Relaxed structures from a DFT study of the reaction SiH3Cl(g) → SiH2Cl* + H* (dissociative adsorption) at two neighbouring rebonded atoms at a step's foot (bare Si and bare Si) on otherwise H-covered Si(001)-2×1 with rebonded SB steps

They can include metastable forms and reference structures, such as a clean host or a free molecule. Learned potentials proposed many of the starting structures, and made any amorphous part.

A slab (ClH93Si205), relaxed in r2SCAN+rVV10 with the first 128 atoms held:
299
Lattice="15.3748 0 0 0 30.7495 0 0 0 25" pbc="T T F"
H 1.922 0.789 6
H 5.766 0.789 6
H 9.609 0.789 6
H 13.453 0.789 6
H 1.922 3.055 6
H 5.766 3.055 6
H 9.609 3.055 6
H 13.453 3.055 6
H 1.922 4.633 6
H 5.766 4.633 6
H 9.609 4.633 6
H 13.453 4.633 6
H 1.922 6.899 6
H 5.766 6.899 6
H 9.609 6.899 6
H 13.453 6.899 6
H 1.922 8.476 6
H 5.766 8.476 6
H 9.609 8.476 6
H 13.453 8.476 6
H 1.922 10.742 6
H 5.766 10.742 6
H 9.609 10.742 6
H 13.453 10.742 6
H 1.922 12.32 6
H 5.766 12.32 6
H 9.609 12.32 6
H 13.453 12.32 6
H 1.922 14.586 6
H 5.766 14.586 6
H 9.609 14.586 6
H 13.453 14.586 6
H 1.922 16.164 6
H 5.766 16.164 6
H 9.609 16.164 6
H 13.453 16.164 6
H 1.922 18.43 6
H 5.766 18.43 6
H 9.609 18.43 6
H 13.453 18.43 6
H 1.922 20.007 6
H 5.766 20.007 6
H 9.609 20.007 6
H 13.453 20.007 6
H 1.922 22.273 6
H 5.766 22.273 6
H 9.609 22.273 6
H 13.453 22.273 6
H 1.922 23.851 6
H 5.766 23.851 6
H 9.609 23.851 6
H 13.453 23.851 6
H 1.922 26.117 6
H 5.766 26.117 6
H 9.609 26.117 6
H 13.453 26.117 6
H 1.922 27.695 6
H 5.766 27.695 6
H 9.609 27.695 6
H 13.453 27.695 6
H 1.922 29.961 6
H 5.766 29.961 6
H 9.609 29.961 6
H 13.453 29.961 6
Si 1.922 1.922 6.968
Si 5.766 1.922 6.968
Si 9.609 1.922 6.968
Si 13.453 1.922 6.968
Si 1.922 5.766 6.968
Si 5.766 5.766 6.968
Si 9.609 5.766 6.968
Si 13.453 5.766 6.968
Si 1.922 9.609 6.968
Si 5.766 9.609 6.968
Si 9.609 9.609 6.968
Si 13.453 9.609 6.968
Si 1.922 13.453 6.968
Si 5.766 13.453 6.968
Si 9.609 13.453 6.968
Si 13.453 13.453 6.968
Si 1.922 17.297 6.968
Si 5.766 17.297 6.968
Si 9.609 17.297 6.968
Si 13.453 17.297 6.968
Si 1.922 21.14 6.968
Si 5.766 21.14 6.968
Si 9.609 21.14 6.968
Si 13.453 21.14 6.968
Si 1.922 24.984 6.968
Si 5.766 24.984 6.968
Si 9.609 24.984 6.968
Si 13.453 24.984 6.968
Si 1.922 28.828 6.968
Si 5.766 28.828 6.968
Si 9.609 28.828 6.968
Si 13.453 28.828 6.968
Si 0 1.922 8.327
Si 3.844 1.922 8.327
Si 7.687 1.922 8.327
Si 11.531 1.922 8.327
Si 0 5.766 8.327
Si 3.844 5.766 8.327
Si 7.687 5.766 8.327
Si 11.531 5.766 8.327
Si 0 9.609 8.327
Si 3.844 9.609 8.327
Si 7.687 9.609 8.327
Si 11.531 9.609 8.327
Si 0 13.453 8.327
Si 3.844 13.453 8.327
Si 7.687 13.453 8.327
Si 11.531 13.453 8.327
Si 0 17.297 8.327
Si 3.844 17.297 8.327
Si 7.687 17.297 8.327
Si 11.531 17.297 8.327
Si 0 21.14 8.327
Si 3.844 21.14 8.327
Si 7.687 21.14 8.327
Si 11.531 21.14 8.327
Si 0 24.984 8.327
Si 3.844 24.984 8.327
Si 7.687 24.984 8.327
Si 11.531 24.984 8.327
Si 0 28.828 8.327
Si 3.844 28.828 8.327
Si 7.687 28.828 8.327
Si 11.531 28.828 8.327
Si 0 3.844 9.63
Si 3.843 3.844 9.63
Si 7.688 3.844 9.63
Si 11.531 3.844 9.63
Si 3.864 11.526 9.615
Si 7.669 11.526 9.617
Si 11.554 11.527 9.613
Si 15.356 11.527 9.615
Si 3.863 26.911 9.616
Si 7.668 26.911 9.616
Si 11.551 26.911 9.616
Si 15.355 26.911 9.616
Si 3.866 15.381 9.667
Si 7.664 15.38 9.669
Si 11.557 15.381 9.668
Si 15.349 15.38 9.67
Si 3.876 19.218 9.711
Si 7.655 19.218 9.711
Si 11.563 19.218 9.711
Si 15.341 19.218 9.711
Si 3.868 23.056 9.669
Si 7.663 23.056 9.669
Si 11.556 23.056 9.669
Si 15.35 23.056 9.669
Si 3.845 7.718 9.794
Si 7.686 7.718 9.795
Si 11.533 7.718 9.795
Si 15.373 7.717 9.794
Si 3.846 30.719 9.795
Si 7.685 30.719 9.795
Si 11.533 30.719 9.795
Si 15.373 30.719 9.794
Si 1.921 3.843 10.944
Si 5.765 3.843 10.945
Si 9.609 3.845 10.945
Si 13.453 3.843 10.944
Si 1.922 11.498 10.869
Si 9.614 11.5 10.866
Si 1.922 26.94 10.869
Si 9.609 26.94 10.869
Si 5.765 11.578 10.959
Si 13.454 11.581 10.957
Si 1.921 15.381 10.953
Si 9.612 15.383 10.952
Si 1.921 19.218 11.006
Si 9.609 19.217 11.007
Si 1.922 23.056 10.953
Si 9.609 23.056 10.953
Si 5.766 26.857 10.958
Si 13.453 26.857 10.958
Si 5.763 15.432 11.068
Si 13.452 15.427 11.075
Si 5.765 23.009 11.073
Si 13.453 23.008 11.073
Si 1.921 7.757 11.234
Si 5.765 7.774 11.245
Si 9.609 7.758 11.236
Si 13.454 7.777 11.244
Si 5.765 19.218 11.174
Si 13.452 19.217 11.175
Si 1.922 30.678 11.234
Si 5.766 30.659 11.245
Si 9.609 30.679 11.235
Si 13.453 30.659 11.245
Si 1.921 13.393 12.162
Si 9.618 13.396 12.159
Si 1.922 25.043 12.161
Si 9.609 25.043 12.161
Si 5.759 13.474 12.33
Si 13.449 13.47 12.341
Si 1.921 17.269 12.304
Si 9.609 17.269 12.307
Si 1.921 21.168 12.304
Si 9.609 21.167 12.304
Si 5.766 24.966 12.338
Si 13.453 24.966 12.338
Si 1.921 2.009 12.428
Si 5.766 2.003 12.427
Si 9.609 2.01 12.429
Si 13.453 2.003 12.426
Si 1.921 5.677 12.428
Si 5.765 5.682 12.428
Si 9.61 5.679 12.43
Si 13.453 5.684 12.426
Si 1.921 9.849 12.525
Si 9.616 9.853 12.522
Si 1.922 28.587 12.525
Si 9.609 28.588 12.526
Si 5.759 9.873 12.562
Si 13.453 9.878 12.554
Si 5.766 17.273 12.556
Si 13.45 17.271 12.558
Si 5.765 21.164 12.556
Si 13.452 21.164 12.556
Si 5.766 28.557 12.56
Si 13.453 28.557 12.56
Si 7.746 13.15 13.547
Si 3.845 2.637 13.641
Si 7.686 2.638 13.643
Si 11.533 2.638 13.642
Si 15.373 2.638 13.642
Si 3.844 5.047 13.642
Si 7.686 5.049 13.643
Si 11.534 5.049 13.642
Si 15.373 5.049 13.642
Si 0.061 13.133 13.567
Si 3.781 13.135 13.568
Si 11.469 13.128 13.577
Si 0.062 25.303 13.567
Si 3.781 25.303 13.567
Si 7.75 25.303 13.567
Si 11.468 25.302 13.567
Si 0.022 10.634 13.735
Si 3.816 10.636 13.74
Si 11.514 10.63 13.741
Si 7.71 10.652 13.718
Si 0.024 27.801 13.737
Si 3.82 27.801 13.737
Si 7.711 27.801 13.737
Si 11.507 27.801 13.737
Si 0.114 17.18 13.803
Si 3.728 17.181 13.803
Si 7.802 17.178 13.807
Si 11.413 17.175 13.809
Si 0.115 21.256 13.804
Si 3.728 21.256 13.803
Si 7.803 21.256 13.804
Si 11.415 21.255 13.804
Si 0.71 15.067 14.901
Si 3.131 15.07 14.901
Si 8.393 15.063 14.904
Si 10.814 15.06 14.909
Si 0.711 23.369 14.9
Si 3.132 23.369 14.9
Si 8.399 23.369 14.901
Si 10.819 23.369 14.901
H 0 2.112 15.039
H 3.844 2.111 15.039
H 7.686 2.112 15.04
H 11.532 2.112 15.039
H -0.001 5.575 15.039
H 3.841 5.571 15.04
H 7.684 5.577 15.04
H 11.536 5.575 15.04
Si 0.714 19.218 14.98
Si 3.129 19.218 14.98
Si 8.401 19.218 14.981
Si 10.815 19.217 14.982
H 0.038 10.141 15.144
H 3.795 10.145 15.149
H 11.512 10.121 15.143
H 0.039 28.293 15.146
H 3.804 28.293 15.146
H 7.727 28.293 15.146
H 11.491 28.293 15.146
Si 7.857 10.13 15.987
H 8.444 8.796 16.268
H 0.226 15.068 16.314
H 3.613 15.072 16.315
H 7.897 15.053 16.312
H 11.298 15.062 16.322
H 0.227 23.369 16.314
H 3.616 23.369 16.314
H 7.914 23.369 16.314
H 11.303 23.369 16.314
H 0.221 19.218 16.39
H 3.622 19.218 16.39
H 7.907 19.219 16.391
H 11.308 19.22 16.392
H 6.553 10.239 16.686
Cl 9.124 11.545 16.827

A slab (ClH93Si205), relaxed in r2SCAN+rVV10 with the first 128 atoms held:
299
Lattice="15.3748 0 0 0 30.7495 0 0 0 25" pbc="T T F"
H 1.922 0.789 6
H 5.766 0.789 6
H 9.609 0.789 6
H 13.453 0.789 6
H 1.922 3.055 6
H 5.766 3.055 6
H 9.609 3.055 6
H 13.453 3.055 6
H 1.922 4.633 6
H 5.766 4.633 6
H 9.609 4.633 6
H 13.453 4.633 6
H 1.922 6.899 6
H 5.766 6.899 6
H 9.609 6.899 6
H 13.453 6.899 6
H 1.922 8.476 6
H 5.766 8.476 6
H 9.609 8.476 6
H 13.453 8.476 6
H 1.922 10.742 6
H 5.766 10.742 6
H 9.609 10.742 6
H 13.453 10.742 6
H 1.922 12.32 6
H 5.766 12.32 6
H 9.609 12.32 6
H 13.453 12.32 6
H 1.922 14.586 6
H 5.766 14.586 6
H 9.609 14.586 6
H 13.453 14.586 6
H 1.922 16.164 6
H 5.766 16.164 6
H 9.609 16.164 6
H 13.453 16.164 6
H 1.922 18.43 6
H 5.766 18.43 6
H 9.609 18.43 6
H 13.453 18.43 6
H 1.922 20.007 6
H 5.766 20.007 6
H 9.609 20.007 6
H 13.453 20.007 6
H 1.922 22.273 6
H 5.766 22.273 6
H 9.609 22.273 6
H 13.453 22.273 6
H 1.922 23.851 6
H 5.766 23.851 6
H 9.609 23.851 6
H 13.453 23.851 6
H 1.922 26.117 6
H 5.766 26.117 6
H 9.609 26.117 6
H 13.453 26.117 6
H 1.922 27.695 6
H 5.766 27.695 6
H 9.609 27.695 6
H 13.453 27.695 6
H 1.922 29.961 6
H 5.766 29.961 6
H 9.609 29.961 6
H 13.453 29.961 6
Si 1.922 1.922 6.968
Si 5.766 1.922 6.968
Si 9.609 1.922 6.968
Si 13.453 1.922 6.968
Si 1.922 5.766 6.968
Si 5.766 5.766 6.968
Si 9.609 5.766 6.968
Si 13.453 5.766 6.968
Si 1.922 9.609 6.968
Si 5.766 9.609 6.968
Si 9.609 9.609 6.968
Si 13.453 9.609 6.968
Si 1.922 13.453 6.968
Si 5.766 13.453 6.968
Si 9.609 13.453 6.968
Si 13.453 13.453 6.968
Si 1.922 17.297 6.968
Si 5.766 17.297 6.968
Si 9.609 17.297 6.968
Si 13.453 17.297 6.968
Si 1.922 21.14 6.968
Si 5.766 21.14 6.968
Si 9.609 21.14 6.968
Si 13.453 21.14 6.968
Si 1.922 24.984 6.968
Si 5.766 24.984 6.968
Si 9.609 24.984 6.968
Si 13.453 24.984 6.968
Si 1.922 28.828 6.968
Si 5.766 28.828 6.968
Si 9.609 28.828 6.968
Si 13.453 28.828 6.968
Si 0 1.922 8.327
Si 3.844 1.922 8.327
Si 7.687 1.922 8.327
Si 11.531 1.922 8.327
Si 0 5.766 8.327
Si 3.844 5.766 8.327
Si 7.687 5.766 8.327
Si 11.531 5.766 8.327
Si 0 9.609 8.327
Si 3.844 9.609 8.327
Si 7.687 9.609 8.327
Si 11.531 9.609 8.327
Si 0 13.453 8.327
Si 3.844 13.453 8.327
Si 7.687 13.453 8.327
Si 11.531 13.453 8.327
Si 0 17.297 8.327
Si 3.844 17.297 8.327
Si 7.687 17.297 8.327
Si 11.531 17.297 8.327
Si 0 21.14 8.327
Si 3.844 21.14 8.327
Si 7.687 21.14 8.327
Si 11.531 21.14 8.327
Si 0 24.984 8.327
Si 3.844 24.984 8.327
Si 7.687 24.984 8.327
Si 11.531 24.984 8.327
Si 0 28.828 8.327
Si 3.844 28.828 8.327
Si 7.687 28.828 8.327
Si 11.531 28.828 8.327
Si 0 3.844 9.63
Si 3.843 3.844 9.63
Si 7.688 3.844 9.63
Si 11.531 3.844 9.63
Si 3.862 11.526 9.615
Si 7.669 11.526 9.617
Si 11.553 11.526 9.614
Si 15.355 11.527 9.615
Si 3.863 26.911 9.616
Si 7.668 26.911 9.616
Si 11.551 26.911 9.616
Si 15.355 26.911 9.616
Si 3.866 15.381 9.667
Si 7.663 15.38 9.669
Si 11.558 15.381 9.668
Si 15.349 15.38 9.67
Si 3.876 19.218 9.711
Si 7.655 19.218 9.711
Si 11.564 19.218 9.711
Si 15.341 19.218 9.711
Si 3.869 23.056 9.669
Si 7.663 23.056 9.669
Si 11.556 23.056 9.669
Si 15.35 23.056 9.669
Si 3.845 7.718 9.794
Si 7.686 7.718 9.794
Si 11.533 7.718 9.795
Si 15.373 7.717 9.794
Si 3.846 30.719 9.795
Si 7.685 30.719 9.795
Si 11.533 30.719 9.795
Si 15.373 30.719 9.795
Si 1.922 3.844 10.944
Si 5.766 3.843 10.944
Si 9.609 3.844 10.945
Si 13.453 3.844 10.945
Si 1.922 11.498 10.868
Si 9.613 11.499 10.869
Si 1.922 26.94 10.869
Si 9.609 26.94 10.869
Si 5.764 11.579 10.957
Si 13.454 11.581 10.957
Si 1.921 15.381 10.953
Si 9.612 15.383 10.952
Si 1.921 19.218 11.006
Si 9.609 19.217 11.007
Si 1.922 23.056 10.953
Si 9.609 23.055 10.953
Si 5.766 26.857 10.958
Si 13.453 26.857 10.958
Si 5.763 15.432 11.068
Si 13.452 15.427 11.075
Si 5.766 23.009 11.073
Si 13.453 23.008 11.073
Si 1.922 7.758 11.234
Si 5.765 7.774 11.244
Si 9.609 7.757 11.236
Si 13.454 7.777 11.244
Si 5.765 19.218 11.174
Si 13.452 19.217 11.175
Si 1.922 30.679 11.234
Si 5.766 30.659 11.245
Si 9.609 30.679 11.234
Si 13.453 30.659 11.245
Si 1.921 13.394 12.162
Si 9.619 13.396 12.158
Si 1.922 25.043 12.161
Si 9.609 25.043 12.161
Si 5.758 13.474 12.33
Si 13.45 13.47 12.341
Si 1.921 17.269 12.304
Si 9.609 17.268 12.307
Si 1.922 21.168 12.304
Si 9.609 21.167 12.304
Si 5.766 24.966 12.338
Si 13.453 24.966 12.338
Si 1.922 2.009 12.428
Si 5.765 2.003 12.426
Si 9.61 2.01 12.429
Si 13.453 2.003 12.426
Si 1.921 5.678 12.429
Si 5.765 5.682 12.427
Si 9.61 5.677 12.43
Si 13.453 5.684 12.426
Si 1.921 9.849 12.524
Si 9.618 9.851 12.526
Si 1.922 28.588 12.525
Si 9.609 28.588 12.525
Si 5.759 9.875 12.559
Si 13.454 9.879 12.554
Si 5.766 17.273 12.556
Si 13.45 17.271 12.558
Si 5.766 21.165 12.556
Si 13.452 21.164 12.556
Si 5.766 28.557 12.56
Si 13.453 28.557 12.56
Si 7.747 13.152 13.546
Si 3.845 2.638 13.642
Si 7.686 2.638 13.642
Si 11.533 2.638 13.642
Si 15.373 2.638 13.642
Si 3.845 5.049 13.642
Si 7.686 5.048 13.642
Si 11.533 5.049 13.643
Si 15.373 5.049 13.642
Si 0.061 13.133 13.567
Si 3.78 13.135 13.568
Si 11.469 13.129 13.577
Si 0.062 25.303 13.567
Si 3.781 25.303 13.567
Si 7.75 25.303 13.567
Si 11.469 25.302 13.567
Si 0.023 10.634 13.735
Si 3.816 10.636 13.738
Si 11.516 10.632 13.742
Si 7.71 10.654 13.717
Si 0.024 27.801 13.737
Si 3.82 27.802 13.737
Si 7.711 27.802 13.737
Si 11.507 27.801 13.737
Si 0.115 17.18 13.804
Si 3.728 17.181 13.803
Si 7.803 17.179 13.807
Si 11.413 17.175 13.809
Si 0.115 21.256 13.803
Si 3.728 21.256 13.803
Si 7.803 21.256 13.804
Si 11.415 21.255 13.804
Si 0.711 15.067 14.901
Si 3.131 15.068 14.902
Si 8.394 15.064 14.904
Si 10.814 15.061 14.909
Si 0.711 23.369 14.9
Si 3.132 23.369 14.9
Si 8.399 23.369 14.9
Si 10.819 23.369 14.9
H -0.001 2.112 15.039
H 3.845 2.112 15.04
H 7.686 2.113 15.04
H 11.532 2.112 15.04
H -0.001 5.575 15.04
H 3.845 5.575 15.04
H 7.686 5.574 15.04
H 11.533 5.576 15.04
Si 0.714 19.218 14.98
Si 3.129 19.218 14.98
Si 8.401 19.218 14.981
Si 10.816 19.217 14.982
H 0.038 10.141 15.144
H 3.795 10.142 15.147
H 11.519 10.124 15.144
H 0.04 28.293 15.146
H 3.804 28.293 15.146
H 7.727 28.293 15.146
H 11.491 28.293 15.146
Si 7.769 10.161 15.995
H 8.21 8.784 16.327
H 0.227 15.067 16.314
H 3.617 15.067 16.314
H 7.898 15.056 16.312
H 11.299 15.063 16.322
H 0.227 23.369 16.314
H 3.616 23.369 16.314
H 7.914 23.369 16.314
H 11.304 23.369 16.314
H 0.221 19.218 16.39
H 3.622 19.218 16.39
H 7.907 19.219 16.39
H 11.308 19.219 16.392
H 6.457 10.421 16.638
Cl 9.133 11.466 16.854

A slab (ClH93Si205), relaxed in r2SCAN+rVV10 with the first 128 atoms held:
299
Lattice="15.3748 0 0 0 30.7495 0 0 0 25" pbc="T T F"
H 1.922 0.789 6
H 5.766 0.789 6
H 9.609 0.789 6
H 13.453 0.789 6
H 1.922 3.055 6
H 5.766 3.055 6
H 9.609 3.055 6
H 13.453 3.055 6
H 1.922 4.633 6
H 5.766 4.633 6
H 9.609 4.633 6
H 13.453 4.633 6
H 1.922 6.899 6
H 5.766 6.899 6
H 9.609 6.899 6
H 13.453 6.899 6
H 1.922 8.476 6
H 5.766 8.476 6
H 9.609 8.476 6
H 13.453 8.476 6
H 1.922 10.742 6
H 5.766 10.742 6
H 9.609 10.742 6
H 13.453 10.742 6
H 1.922 12.32 6
H 5.766 12.32 6
H 9.609 12.32 6
H 13.453 12.32 6
H 1.922 14.586 6
H 5.766 14.586 6
H 9.609 14.586 6
H 13.453 14.586 6
H 1.922 16.164 6
H 5.766 16.164 6
H 9.609 16.164 6
H 13.453 16.164 6
H 1.922 18.43 6
H 5.766 18.43 6
H 9.609 18.43 6
H 13.453 18.43 6
H 1.922 20.007 6
H 5.766 20.007 6
H 9.609 20.007 6
H 13.453 20.007 6
H 1.922 22.273 6
H 5.766 22.273 6
H 9.609 22.273 6
H 13.453 22.273 6
H 1.922 23.851 6
H 5.766 23.851 6
H 9.609 23.851 6
H 13.453 23.851 6
H 1.922 26.117 6
H 5.766 26.117 6
H 9.609 26.117 6
H 13.453 26.117 6
H 1.922 27.695 6
H 5.766 27.695 6
H 9.609 27.695 6
H 13.453 27.695 6
H 1.922 29.961 6
H 5.766 29.961 6
H 9.609 29.961 6
H 13.453 29.961 6
Si 1.922 1.922 6.968
Si 5.766 1.922 6.968
Si 9.609 1.922 6.968
Si 13.453 1.922 6.968
Si 1.922 5.766 6.968
Si 5.766 5.766 6.968
Si 9.609 5.766 6.968
Si 13.453 5.766 6.968
Si 1.922 9.609 6.968
Si 5.766 9.609 6.968
Si 9.609 9.609 6.968
Si 13.453 9.609 6.968
Si 1.922 13.453 6.968
Si 5.766 13.453 6.968
Si 9.609 13.453 6.968
Si 13.453 13.453 6.968
Si 1.922 17.297 6.968
Si 5.766 17.297 6.968
Si 9.609 17.297 6.968
Si 13.453 17.297 6.968
Si 1.922 21.14 6.968
Si 5.766 21.14 6.968
Si 9.609 21.14 6.968
Si 13.453 21.14 6.968
Si 1.922 24.984 6.968
Si 5.766 24.984 6.968
Si 9.609 24.984 6.968
Si 13.453 24.984 6.968
Si 1.922 28.828 6.968
Si 5.766 28.828 6.968
Si 9.609 28.828 6.968
Si 13.453 28.828 6.968
Si 0 1.922 8.327
Si 3.844 1.922 8.327
Si 7.687 1.922 8.327
Si 11.531 1.922 8.327
Si 0 5.766 8.327
Si 3.844 5.766 8.327
Si 7.687 5.766 8.327
Si 11.531 5.766 8.327
Si 0 9.609 8.327
Si 3.844 9.609 8.327
Si 7.687 9.609 8.327
Si 11.531 9.609 8.327
Si 0 13.453 8.327
Si 3.844 13.453 8.327
Si 7.687 13.453 8.327
Si 11.531 13.453 8.327
Si 0 17.297 8.327
Si 3.844 17.297 8.327
Si 7.687 17.297 8.327
Si 11.531 17.297 8.327
Si 0 21.14 8.327
Si 3.844 21.14 8.327
Si 7.687 21.14 8.327
Si 11.531 21.14 8.327
Si 0 24.984 8.327
Si 3.844 24.984 8.327
Si 7.687 24.984 8.327
Si 11.531 24.984 8.327
Si 0 28.828 8.327
Si 3.844 28.828 8.327
Si 7.687 28.828 8.327
Si 11.531 28.828 8.327
Si 0 3.843 9.629
Si 3.843 3.843 9.629
Si 7.689 3.844 9.631
Si 11.529 3.844 9.631
Si 3.862 11.527 9.614
Si 7.674 11.525 9.622
Si 11.547 11.525 9.621
Si 15.357 11.528 9.613
Si 3.863 26.911 9.616
Si 7.668 26.911 9.615
Si 11.551 26.911 9.616
Si 15.355 26.911 9.616
Si 3.867 15.381 9.667
Si 7.661 15.381 9.667
Si 11.557 15.381 9.668
Si 15.351 15.381 9.667
Si 3.876 19.219 9.71
Si 7.654 19.219 9.71
Si 11.564 19.219 9.71
Si 15.342 19.218 9.711
Si 3.868 23.057 9.669
Si 7.662 23.057 9.669
Si 11.556 23.057 9.669
Si 15.35 23.057 9.669
Si 3.844 7.717 9.793
Si 7.687 7.717 9.796
Si 11.531 7.717 9.796
Si 15.373 7.716 9.793
Si 3.845 30.718 9.794
Si 7.685 30.718 9.794
Si 11.533 30.718 9.794
Si 15.373 30.719 9.794
Si 1.921 3.843 10.944
Si 5.765 3.842 10.943
Si 9.609 3.846 10.949
Si 13.452 3.842 10.944
Si 1.921 11.497 10.868
Si 9.611 11.49 10.893
Si 9.609 15.388 10.949
Si 1.922 26.94 10.869
Si 9.609 26.94 10.869
Si 5.767 11.579 10.955
Si 13.452 11.581 10.954
Si 1.921 15.381 10.953
Si 1.922 19.218 11.006
Si 9.609 19.221 11.005
Si 1.922 23.056 10.953
Si 9.609 23.057 10.952
Si 5.765 26.857 10.957
Si 13.453 26.857 10.958
Si 5.763 15.431 11.07
Si 13.455 15.43 11.071
Si 5.765 23.009 11.072
Si 13.453 23.009 11.073
Si 1.921 7.756 11.234
Si 5.765 7.772 11.241
Si 9.609 7.751 11.242
Si 13.453 7.772 11.241
Si 5.765 19.219 11.174
Si 13.453 19.219 11.174
Si 1.922 30.679 11.234
Si 5.764 30.657 11.243
Si 9.609 30.678 11.232
Si 13.454 30.658 11.243
Si 1.921 13.393 12.16
Si 9.609 13.405 12.159
Si 1.922 25.043 12.161
Si 9.609 25.044 12.161
Si 5.757 13.473 12.332
Si 13.459 13.472 12.334
Si 1.921 17.269 12.304
Si 9.609 17.273 12.303
Si 1.922 21.168 12.304
Si 9.609 21.17 12.304
Si 5.765 24.967 12.338
Si 13.453 24.967 12.338
Si 1.921 2.009 12.428
Si 5.764 2 12.423
Si 9.609 2.006 12.426
Si 13.453 2.001 12.424
Si 1.921 5.676 12.429
Si 5.765 5.68 12.426
Si 9.609 5.675 12.444
Si 13.451 5.681 12.427
Si 1.919 9.848 12.524
Si 5.756 9.869 12.55
Si 13.457 9.871 12.548
Si 1.922 28.588 12.525
Si 9.609 28.588 12.525
Si 9.61 9.825 12.551
Si 5.764 17.274 12.555
Si 13.453 17.273 12.555
Si 5.765 21.165 12.556
Si 13.453 21.165 12.556
Si 5.765 28.557 12.559
Si 13.453 28.557 12.559
Si 3.845 2.636 13.64
Si 7.684 2.63 13.638
Si 11.533 2.631 13.639
Si 15.372 2.636 13.641
Si 3.844 5.047 13.641
Si 7.68 5.039 13.647
Si 11.536 5.041 13.648
Si 15.372 5.047 13.641
Si 0.063 13.131 13.568
Si 3.779 13.132 13.567
Si 7.745 13.155 13.554
Si 11.472 13.152 13.559
Si 0.062 25.303 13.567
Si 3.781 25.303 13.567
Si 7.75 25.304 13.567
Si 11.469 25.304 13.567
Si 0.021 10.631 13.735
Si 3.817 10.633 13.733
Si 7.7 10.657 13.682
Si 11.517 10.653 13.693
Si 0.024 27.802 13.736
Si 3.82 27.802 13.736
Si 7.711 27.803 13.736
Si 11.507 27.803 13.736
Si 0.115 17.181 13.804
Si 3.727 17.181 13.804
Si 7.802 17.185 13.802
Si 11.415 17.186 13.803
Si 0.115 21.256 13.804
Si 3.728 21.256 13.804
Si 7.803 21.259 13.803
Si 11.416 21.259 13.803
Si 0.711 15.067 14.9
Si 3.132 15.067 14.9
Si 8.398 15.075 14.901
Si 10.82 15.075 14.902
Si 0.711 23.37 14.9
Si 3.132 23.37 14.9
Si 8.399 23.371 14.9
Si 10.819 23.371 14.9
H 3.844 2.11 15.038
H 7.684 2.101 15.035
H 11.533 2.101 15.036
H 15.373 2.11 15.038
H 7.663 5.548 15.049
H 3.844 5.573 15.039
H 15.373 5.573 15.039
Si 0.714 19.219 14.98
Si 3.129 19.219 14.98
Si 8.402 19.222 14.98
Si 10.816 19.222 14.98
H 11.55 5.55 15.05
H 0.029 10.139 15.145
H 3.806 10.141 15.143
H 0.039 28.293 15.146
H 3.804 28.293 15.146
H 7.727 28.294 15.145
H 11.491 28.294 15.146
Cl 9.548 7.901 15.778
H 9.446 10.785 16.015
H 0.227 15.067 16.314
H 3.616 15.067 16.313
H 7.91 15.074 16.313
H 11.304 15.077 16.316
H 0.227 23.369 16.314
H 3.616 23.369 16.314
H 7.914 23.37 16.314
H 11.304 23.37 16.314
H 0.221 19.219 16.391
H 3.622 19.218 16.39
H 7.908 19.22 16.39
H 11.309 19.22 16.39
Si 9.856 9.631 16.851
H 11.285 9.712 17.22
H 9.011 9.557 18.062
